Relaxed crystal structures

Rb24Pb7SnF48 (P1), no spin, relaxed in r2SCAN:
{"group": "P1", "cell": {"a": 13.3, "b": 12.97, "c": 12.745, "alpha": 63.68, "beta": 117.95, "gamma": 119}, "sites": [["Rb", "1a", 0, 0, 0], ["Rb", "1a", 0.3653, 0.3975, 0.5113], ["Rb", "1a", -0.0061, 0.4395, 0.0615], ["Rb", "1a", 0.3796, 0.4418, -0.0433], ["Rb", "1a", 0.7725, 0.5289, 0.6448], ["Rb", "1a", 0.3513, 0.6174, 0.6154], ["Rb", "1a", 0.5894, 0.8544, 0.8699], ["Rb", "1a", 0.0167, 0.7778, 0.902], ["Rb", "1a", 0.5597, 0.8352, 0.3781], ["Rb", "1a", 0.0009, 0.3209, 0.8282], ["Rb", "1a", 0.801, 0.0691, 0.6422], ["Rb", "1a", 0.3434, 0.5524, 0.1733], ["Rb", "1a", -0.0271, 0.4876, 0.4894], ["Rb", "1a", 0.3855, -0.0988, 0.0189], ["Rb", "1a", -0.0203, -0.0567, 0.5511], ["Rb", "1a", 0.3673, -0.0524, 0.4471], ["Rb", "1a", 0.8057, 0.0899, 0.0921], ["Rb", "1a", 0.3419, 0.1183, 0.1143], ["Rb", "1a", 0.5585, 0.3077, 0.4072], ["Rb", "1a", 0.0128, 0.2723, 0.3935], ["Rb", "1a", 0.5615, 0.3108, 0.8718], ["Rb", "1a", 0.0174, 0.8341, 0.3292], ["Rb", "1a", 0.8, 0.5658, 0.1285], ["Rb", "1a", 0.3561, 0.0661, 0.6818], ["Sn", "1a", 0.6845, 0.6913, 0.7593], ["Pb", "1a", 0.1815, 0.1948, 0.2661], ["Pb", "1a", 0.6788, 0.6949, 0.2569], ["Pb", "1a", 0.181, 0.6887, 0.2565], ["Pb", "1a", 0.6785, 0.1967, 0.252], ["Pb", "1a", 0.1786, 0.6933, 0.7536], ["Pb", "1a", 0.6755, 0.1902, 0.7483], ["Pb", "1a", 0.1807, 0.1967, 0.7497], ["F", "1a", 0.8048, 0.762, 0.6736], ["F", "1a", 0.3538, 0.3324, 0.1849], ["F", "1a", 0.5496, 0.1146, 0.3397], ["F", "1a", 0.0393, 0.5746, 0.8292], ["F", "1a", 0.5527, 0.7811, 0.18], ["F", "1a", 0.0133, 0.77, 0.124], ["F", "1a", 0.8046, 0.6084, 0.3327], ["F", "1a", 0.3609, 0.6288, 0.3993], ["F", "1a", 0.7743, 0.0831, 0.3971], ["F", "1a", 0.3188, 0.6634, 0.9181], ["F", "1a", 0.5975, 0.8047, 0.63], ["F", "1a", 0.0327, 0.2415, 0.0698], ["F", "1a", 0.5776, 0.552, 0.3696], ["F", "1a", 0.0003, 0.5012, 0.2723], ["F", "1a", 0.7782, 0.8347, 0.1413], ["F", "1a", 0.346, 0.8852, 0.2323], ["F", "1a", 0.785, 0.8106, 0.8571], ["F", "1a", 0.1811, 0.3826, 0.2819], ["F", "1a", 0.587, 0.0644, 0.1593], ["F", "1a", 0.1736, 0.5431, 0.7266], ["F", "1a", 0.5812, 0.6055, 0.1196], ["F", "1a", 0.1869, 0.6778, 0.0696], ["F", "1a", 0.7735, 0.7811, 0.3958], ["F", "1a", 0.1764, 0.71, 0.4343], ["F", "1a", 0.806, 0.2755, 0.1635], ["F", "1a", 0.317, 0.8117, 0.677], ["F", "1a", 0.5661, 0.6223, 0.847], ["F", "1a", -0.0068, 0.0445, 0.3202], ["F", "1a", 0.5491, 0.3151, 0.6439], ["F", "1a", 0.0134, 0.2752, 0.6162], ["F", "1a", 0.8124, 0.0776, 0.8683], ["F", "1a", 0.341, 0.1114, 0.8916], ["F", "1a", 0.773, 0.5783, 0.8877], ["F", "1a", 0.3488, 0.1449, 0.4498], ["F", "1a", 0.5813, 0.3098, 0.1082], ["F", "1a", 0.0402, 0.7233, 0.5871], ["F", "1a", 0.5638, 0.0436, 0.8946], ["F", "1a", 0.0119, 0.0037, 0.7715], ["F", "1a", 0.7964, 0.3463, 0.6116], ["F", "1a", 0.3558, 0.3898, 0.7436], ["F", "1a", 0.767, 0.3292, 0.3439], ["F", "1a", 0.1832, 0.8433, 0.7803], ["F", "1a", 0.5842, 0.5707, 0.6639], ["F", "1a", 0.1776, 0.0282, 0.2271], ["F", "1a", 0.5706, 0.0336, 0.6393], ["F", "1a", 0.1779, 0.1642, 0.5696], ["F", "1a", 0.7938, 0.3271, 0.8769], ["F", "1a", 0.1798, 0.2236, 0.923]]}
